Relaxed point defects in Sc2GaTe (Cmcm)

Each is one defect in a periodic cell, named by the atoms that it adds and removes. Nearby atoms may have rearranged, and its site needn't be the most stable one. Unless it was free, the lattice is the bulk crystal's, which may come from another functional.

One Ga vacancy (Ga17Sc36Te18), relaxed in PBEsol:
71
Lattice="0 0 11.7246 6.0763 -10.9719 0 24.305 -21.9439 0" pbc="T T T"
Te 26.329 -28.688 0.977
Sc 22.261 -25.538 0.977
Ga 22.23 -22.812 0.977
Sc 20.221 -20.643 0.977
Te 16.205 -17.716 0.977
Sc 12.152 -14.509 0.977
Ga 8.151 -11.84 0.977
Sc 10.159 -9.671 0.977
Sc 6.076 -9.64 0.977
Te 6.076 -6.703 0.977
Sc 2.044 -3.594 0.977
Sc 28.351 -29.333 2.93
Te 24.305 -26.215 2.918
Sc 24.305 -23.297 2.914
Ga 18.229 -21.134 2.946
Ga 22.274 -21.097 2.925
Sc 18.229 -18.391 2.93
Te 14.167 -15.227 2.924
Ga 8.107 -10.126 2.925
Sc 8.106 -7.389 2.93
Te 4.062 -4.255 2.924
Sc 20.267 -23.285 3.009
Sc 10.114 -12.313 3.009
Te 26.329 -28.663 4.883
Sc 22.285 -25.545 4.877
Ga 22.295 -22.796 4.894
Sc 20.256 -20.611 4.88
Te 16.205 -17.691 4.883
Sc 12.152 -14.582 4.886
Ga 12.152 -11.854 4.905
Ga 8.086 -11.824 4.894
Sc 6.076 -9.636 4.869
Sc 10.124 -9.639 4.88
Te 6.076 -6.724 4.884
Sc 2.02 -3.601 4.877
Sc 28.354 -29.326 6.84
Te 24.305 -26.205 6.84
Sc 20.274 -23.295 6.84
Sc 24.305 -23.29 6.84
Ga 18.229 -21.105 6.84
Ga 22.286 -21.093 6.84
Sc 18.229 -18.358 6.84
Te 14.184 -15.236 6.84
Sc 10.107 -12.323 6.84
Ga 8.095 -10.121 6.84
Sc 8.103 -7.382 6.84
Te 4.044 -4.264 6.84
Te 26.329 -28.663 8.796
Sc 22.285 -25.545 8.802
Ga 22.295 -22.796 8.786
Sc 20.256 -20.611 8.799
Te 16.205 -17.691 8.796
Sc 12.152 -14.582 8.793
Ga 12.152 -11.854 8.775
Ga 8.086 -11.824 8.786
Sc 6.076 -9.636 8.81
Sc 10.124 -9.639 8.799
Te 6.076 -6.724 8.795
Sc 2.02 -3.601 8.802
Sc 28.351 -29.333 10.749
Sc 20.267 -23.285 10.67
Ga 18.229 -21.134 10.733
Sc 18.229 -18.391 10.75
Sc 10.114 -12.313 10.67
Sc 8.106 -7.389 10.749
Te 24.305 -26.215 10.761
Sc 24.305 -23.297 10.765
Ga 22.274 -21.097 10.755
Te 14.167 -15.227 10.756
Ga 8.107 -10.126 10.755
Te 4.062 -4.255 10.756
